Relaxed structures from a DFT study of these cases:
- V on Ni's site in NiAl (Pm-3m)
- V on Al's site in NiAl (Pm-3m)

They can include metastable forms and reference structures, such as a clean host or a free molecule. Learned potentials proposed many of the starting structures, and made any amorphous part.

A periodic cell (Al108Ni107V, net moment 2.6 μB), relaxed in r2SCAN:
216
Lattice="8.5921 8.5921 8.5921 -8.5921 8.5921 -8.5921 -8.5921 -8.5921 8.5921" pbc="T T T"
Al -7.111 7.111 -7.111
Ni -8.592 5.707 -5.707
Ni -5.713 5.713 -5.713
Ni -5.707 8.592 -5.707
Al -10.026 4.289 -4.289
Al -7.158 4.289 -4.289
Al -4.296 4.296 -4.296
Al -7.157 7.157 -4.292
Al -4.289 7.158 -4.289
Al -4.289 10.026 -4.289
Ni -11.454 2.862 -2.862
Ni -8.592 2.859 -2.859
Ni -5.73 2.862 -2.862
Ni -2.879 2.879 -2.879
Ni -8.592 5.726 -2.865
Ni -5.73 5.73 -2.862
Ni -2.862 5.73 -2.862
Ni -5.726 8.592 -2.865
Ni -2.859 8.592 -2.859
Ni -2.862 11.454 -2.862
Al -1.481 1.481 -1.481
Al -12.884 1.435 -1.435
Al -10.026 1.428 -1.428
Al -7.158 1.428 -1.428
Al -4.3 1.435 -1.435
Al -10.023 4.296 -1.43
Al -7.162 4.296 -1.43
Al -4.304 4.304 -1.434
Al -1.435 4.3 -1.435
Al -7.164 7.164 -1.434
Al -4.296 7.162 -1.43
Al -1.428 7.158 -1.428
Al -4.296 10.023 -1.43
Al -1.428 10.026 -1.428
Al -1.435 12.884 -1.435
Ni -14.346 0 0
Ni -11.49 0 0
Ni -8.592 0 0
Ni -5.694 0 0
Ni -2.838 0 0
V 0 0 0
Ni 0 2.838 0
Ni -11.457 2.866 0
Ni -8.592 2.86 0
Ni -5.727 2.866 0
Ni -2.885 2.885 0
Ni -8.592 5.732 0
Ni -5.733 5.733 0
Ni -2.866 5.727 0
Ni 0 5.694 0
Ni -5.732 8.592 0
Ni -2.86 8.592 0
Ni 0 8.592 0
Ni -2.866 11.457 0
Ni 0 11.49 0
Ni 0 14.346 0
Al -12.884 -1.435 1.435
Al -10.026 -1.428 1.428
Al -7.158 -1.428 1.428
Al -4.3 -1.435 1.435
Al -12.884 1.435 1.435
Al -10.026 1.428 1.428
Al -7.158 1.428 1.428
Al -4.3 1.435 1.435
Al -10.023 4.296 1.43
Al -7.162 4.296 1.43
Al -4.304 4.304 1.434
Al -1.435 4.3 1.435
Al 1.435 4.3 1.435
Al -7.164 7.164 1.434
Al -4.296 7.162 1.43
Al -1.428 7.158 1.428
Al 1.428 7.158 1.428
Al -4.296 10.023 1.43
Al -1.428 10.026 1.428
Al 1.428 10.026 1.428
Al -1.435 12.884 1.435
Al 1.435 12.884 1.435
Al -1.481 -1.481 1.481
Al -1.481 1.481 1.481
Al 1.481 1.481 1.481
Ni 0 0 2.838
Ni -11.454 -2.862 2.862
Ni -8.592 -2.859 2.859
Ni -5.73 -2.862 2.862
Ni -2.879 -2.879 2.879
Ni -11.457 0 2.866
Ni -8.592 0 2.86
Ni -5.727 0 2.866
Ni -2.885 0 2.885
Ni -11.454 2.862 2.862
Ni -8.592 2.859 2.859
Ni -5.73 2.862 2.862
Ni -2.879 2.879 2.879
Ni 0 2.885 2.885
Ni 2.879 2.879 2.879
Ni -8.592 5.726 2.865
Ni -5.73 5.73 2.862
Ni -2.862 5.73 2.862
Ni 0 5.727 2.866
Ni 2.862 5.73 2.862
Ni -5.726 8.592 2.865
Ni -2.859 8.592 2.859
Ni 0 8.592 2.86
Ni 2.859 8.592 2.859
Ni -2.862 11.454 2.862
Ni 0 11.457 2.866
Ni 2.862 11.454 2.862
Al -10.026 -4.289 4.289
Al -7.158 -4.289 4.289
Al -4.296 -4.296 4.296
Al -10.023 -1.43 4.296
Al -7.162 -1.43 4.296
Al -4.304 -1.434 4.304
Al -1.435 -1.435 4.3
Al -10.023 1.43 4.296
Al -7.162 1.43 4.296
Al -4.304 1.434 4.304
Al -1.435 1.435 4.3
Al 1.435 1.435 4.3
Al -10.026 4.289 4.289
Al -7.158 4.289 4.289
Al -4.296 4.296 4.296
Al -1.434 4.304 4.304
Al 1.434 4.304 4.304
Al 4.296 4.296 4.296
Al -7.157 7.157 4.292
Al -4.289 7.158 4.289
Al -1.43 7.162 4.296
Al 1.43 7.162 4.296
Al 4.289 7.158 4.289
Al -4.289 10.026 4.289
Al -1.43 10.023 4.296
Al 1.43 10.023 4.296
Al 4.289 10.026 4.289
Ni -8.592 -5.707 5.707
Ni -5.713 -5.713 5.713
Ni -8.592 -2.865 5.726
Ni -5.73 -2.862 5.73
Ni -2.862 -2.862 5.73
Ni -8.592 0 5.732
Ni -5.733 0 5.733
Ni -2.866 0 5.727
Ni 0 0 5.694
Ni -8.592 2.865 5.726
Ni -5.73 2.862 5.73
Ni -2.862 2.862 5.73
Ni 0 2.866 5.727
Ni 2.862 2.862 5.73
Ni -8.592 5.707 5.707
Ni -5.713 5.713 5.713
Ni -2.862 5.73 5.73
Ni 0 5.733 5.733
Ni 2.862 5.73 5.73
Ni 5.713 5.713 5.713
Ni -5.707 8.592 5.707
Ni -2.865 8.592 5.726
Ni 0 8.592 5.732
Ni 2.865 8.592 5.726
Ni 5.707 8.592 5.707
Al -7.111 -7.111 7.111
Al -7.111 7.111 7.111
Al 7.111 7.111 7.111
Al -7.157 -4.292 7.157
Al -4.289 -4.289 7.158
Al -7.164 -1.434 7.164
Al -4.296 -1.43 7.162
Al -1.428 -1.428 7.158
Al -7.164 1.434 7.164
Al -4.296 1.43 7.162
Al -1.428 1.428 7.158
Al 1.428 1.428 7.158
Al -7.157 4.292 7.157
Al -4.289 4.289 7.158
Al -1.43 4.296 7.162
Al 1.43 4.296 7.162
Al 4.289 4.289 7.158
Al -4.292 7.157 7.157
Al -1.434 7.164 7.164
Al 1.434 7.164 7.164
Al 4.292 7.157 7.157
Ni -5.707 -5.707 8.592
Ni -5.726 -2.865 8.592
Ni -2.859 -2.859 8.592
Ni -5.732 0 8.592
Ni -2.86 0 8.592
Ni 0 0 8.592
Ni -5.726 2.865 8.592
Ni -2.859 2.859 8.592
Ni 0 2.86 8.592
Ni 2.859 2.859 8.592
Ni -5.707 5.707 8.592
Ni -2.865 5.726 8.592
Ni 0 5.732 8.592
Ni 2.865 5.726 8.592
Ni 5.707 5.707 8.592
Al -4.289 -4.289 10.026
Al -4.296 -1.43 10.023
Al -1.428 -1.428 10.026
Al -4.296 1.43 10.023
Al -1.428 1.428 10.026
Al 1.428 1.428 10.026
Al -4.289 4.289 10.026
Al -1.43 4.296 10.023
Al 1.43 4.296 10.023
Al 4.289 4.289 10.026
Ni -2.862 -2.862 11.454
Ni -2.866 0 11.457
Ni 0 0 11.49
Ni -2.862 2.862 11.454
Ni 0 2.866 11.457
Ni 2.862 2.862 11.454
Al -1.435 -1.435 12.884
Al -1.435 1.435 12.884
Al 1.435 1.435 12.884
Ni 0 0 14.346

A periodic cell (Al107Ni108V), relaxed in r2SCAN:
216
Lattice="8.5921 8.5921 8.5921 -8.5921 8.5921 -8.5921 -8.5921 -8.5921 8.5921" pbc="T T T"
Ni -5.749 8.613 -5.749
Al -10.024 4.295 -4.296
Al -4.296 4.295 -4.296
Al -7.16 7.162 -4.298
Al -4.299 7.163 -4.299
Al -4.298 10.024 -4.298
Ni -11.457 2.865 -2.864
Ni -8.593 2.865 -2.864
Ni -5.727 2.865 -2.864
Ni -2.864 2.865 -2.864
Ni -8.593 5.729 -2.864
Ni -5.727 5.729 -2.864
Ni -2.864 5.728 -2.864
Ni -5.726 8.59 -2.857
Ni -2.864 8.591 -2.864
Ni -2.864 11.457 -2.864
Al -12.89 1.432 -1.43
Al -10.022 1.432 -1.43
Al -4.298 1.432 -1.43
Al -1.43 1.432 -1.43
Al -10.024 4.296 -1.432
Al -7.16 4.298 -1.434
Al -4.297 4.296 -1.432
Al -1.429 4.293 -1.429
Al -7.16 7.162 -1.43
Al -4.296 7.16 -1.431
Al -1.432 7.161 -1.432
Al -4.298 10.024 -1.43
Al -1.434 10.024 -1.434
Al -1.432 12.888 -1.432
Ni -14.341 0.021 0.021
Ni 0.021 0.021 0.021
Ni 0.021 2.843 0.021
Ni -11.449 2.867 -0.003
Ni -8.585 2.865 -0.001
Ni -5.735 2.865 -0.001
Ni -2.871 2.867 -0.003
Ni -8.593 5.728 -0.001
Ni -5.727 5.728 -0.001
Ni -2.864 5.728 -0.001
Ni -0.003 5.735 -0.003
Ni -5.727 8.591 0.007
Ni -2.864 8.591 -0.001
Ni -0.001 8.599 -0.001
Ni -0.001 11.45 -0.001
Ni -2.864 11.457 -0.001
Ni -0.003 14.313 -0.003
Al -12.89 -1.43 1.432
Al -10.022 -1.43 1.432
Al -4.298 -1.43 1.432
Al -1.43 -1.43 1.432
Al -12.876 1.432 1.432
Al -10.022 1.432 1.432
Al -7.16 1.432 1.432
Al -4.298 1.432 1.432
Al -1.444 1.432 1.432
V 1.432 1.432 1.432
Al -10.022 4.294 1.432
Al -7.16 4.299 1.432
Al -4.298 4.294 1.432
Al -1.43 4.294 1.432
Al 1.432 4.308 1.432
Al -7.16 7.157 1.432
Al -4.294 7.158 1.432
Al -1.43 7.162 1.432
Al 1.432 7.163 1.432
Al -4.293 10.024 1.432
Al -1.435 10.024 1.432
Al 1.432 10.024 1.432
Al -1.43 12.886 1.432
Al 1.432 12.886 1.432
Al 1.432 15.74 1.432
Ni 0.021 0.021 2.843
Ni 0.021 2.843 2.843
Ni 2.843 2.843 2.843
Ni -11.457 -2.864 2.865
Ni -8.593 -2.864 2.865
Ni -5.727 -2.864 2.865
Ni -2.864 -2.864 2.865
Ni -11.449 -0.003 2.867
Ni -8.585 -0.001 2.865
Ni -5.735 -0.001 2.865
Ni -2.871 -0.003 2.867
Ni -11.449 2.867 2.867
Ni -8.585 2.865 2.865
Ni -5.735 2.865 2.865
Ni -2.871 2.867 2.867
Ni -8.593 5.728 2.865
Ni -5.727 5.728 2.865
Ni -2.864 5.728 2.865
Ni -0.003 5.735 2.867
Ni 2.867 5.735 2.867
Ni -5.727 8.591 2.857
Ni -2.864 8.591 2.865
Ni -0.001 8.599 2.865
Ni 2.865 8.599 2.865
Ni -0.001 11.45 2.865
Ni 2.865 11.45 2.865
Ni -2.864 11.457 2.865
Ni -0.003 14.313 2.867
Ni 2.867 14.313 2.867
Al -10.024 -4.296 4.295
Al -4.296 -4.296 4.295
Al -10.024 -1.432 4.296
Al -7.16 -1.434 4.298
Al -4.297 -1.432 4.296
Al -1.429 -1.429 4.293
Al -10.022 1.432 4.294
Al -7.16 1.432 4.299
Al -4.298 1.432 4.294
Al -1.43 1.432 4.294
Al 1.432 1.432 4.308
Al -10.024 4.296 4.296
Al -7.16 4.298 4.298
Al -4.297 4.296 4.296
Al -1.429 4.293 4.293
Al 1.432 4.294 4.294
Al 4.293 4.293 4.293
Al -7.16 7.162 4.294
Al -4.296 7.16 4.295
Al -1.432 7.161 4.296
Al 1.432 7.162 4.294
Al 4.296 7.161 4.296
Al -4.298 10.024 4.294
Al -1.434 10.024 4.298
Al 1.432 10.024 4.299
Al 4.298 10.024 4.298
Al 1.432 12.886 4.294
Ni -8.593 -2.864 5.729
Ni -5.727 -2.864 5.729
Ni -2.864 -2.864 5.728
Ni -8.593 -0.001 5.728
Ni -5.727 -0.001 5.728
Ni -2.864 -0.001 5.728
Ni -0.003 -0.003 5.735
Ni -8.593 2.865 5.728
Ni -5.727 2.865 5.728
Ni -2.864 2.865 5.728
Ni -0.003 2.867 5.735
Ni 2.867 2.867 5.735
Ni -8.593 5.729 5.729
Ni -5.727 5.729 5.729
Ni -2.864 5.728 5.728
Ni -0.001 5.728 5.728
Ni 2.865 5.728 5.728
Ni 5.728 5.728 5.728
Ni -5.726 8.59 5.721
Ni -2.864 8.591 5.729
Ni -0.001 8.591 5.728
Ni 2.865 8.591 5.728
Ni 5.729 8.591 5.729
Al -7.16 -4.298 7.162
Al -4.299 -4.299 7.163
Al -7.16 -1.43 7.162
Al -4.296 -1.431 7.16
Al -1.432 -1.432 7.161
Al -7.16 1.432 7.157
Al -4.294 1.432 7.158
Al -1.43 1.432 7.162
Al 1.432 1.432 7.163
Al -7.16 4.294 7.162
Al -4.296 4.295 7.16
Al -1.432 4.296 7.161
Al 1.432 4.294 7.162
Al 4.296 4.296 7.161
Al -7.16 7.162 7.162
Al -4.299 7.163 7.163
Al -1.431 7.16 7.16
Al 1.432 7.158 7.158
Al 4.295 7.16 7.16
Al 7.163 7.163 7.163
Al 1.432 10.024 7.157
Ni -5.749 -5.749 8.613
Ni -5.726 -2.857 8.59
Ni -2.864 -2.864 8.591
Ni -5.727 0.007 8.591
Ni -2.864 -0.001 8.591
Ni -0.001 -0.001 8.599
Ni -5.727 2.857 8.591
Ni -2.864 2.865 8.591
Ni -0.001 2.865 8.599
Ni 2.865 2.865 8.599
Ni -5.726 5.721 8.59
Ni -2.864 5.729 8.591
Ni -0.001 5.728 8.591
Ni 2.865 5.728 8.591
Ni 5.729 5.729 8.591
Ni -2.857 8.59 8.59
Ni 0.007 8.591 8.591
Ni 2.857 8.591 8.591
Ni 5.721 8.59 8.59
Al -4.298 -4.298 10.024
Al -4.298 -1.43 10.024
Al -1.434 -1.434 10.024
Al -4.293 1.432 10.024
Al -1.435 1.432 10.024
Al 1.432 1.432 10.024
Al -4.298 4.294 10.024
Al -1.434 4.298 10.024
Al 1.432 4.299 10.024
Al 4.298 4.298 10.024
Al 1.432 7.157 10.024
Ni -0.001 -0.001 11.45
Ni -0.001 2.865 11.45
Ni 2.865 2.865 11.45
Ni -2.864 -2.864 11.457
Ni -2.864 -0.001 11.457
Ni -2.864 2.865 11.457
Al -1.432 -1.432 12.888
Al -1.43 1.432 12.886
Al 1.432 1.432 12.886
Al 1.432 4.294 12.886
Ni -0.003 -0.003 14.313
Ni -0.003 2.867 14.313
Ni 2.867 2.867 14.313
Al 1.432 1.432 15.74
